Relaxed crystal structures

Cs2NaAlBi2 (Ibam), relaxed in r2SCAN+rVV10:
{"group": "Ibam", "cell": {"a": 17.162, "b": 7.434, "c": 7.236}, "sites": [["Al", "4a", 0, 0, 0.25], ["Na", "4b", 0.5, 0, 0.25], ["Bi", "8j", 0.0903, 0.2071, 0], ["Cs", "8j", 0.1712, 0.7297, 0]]}
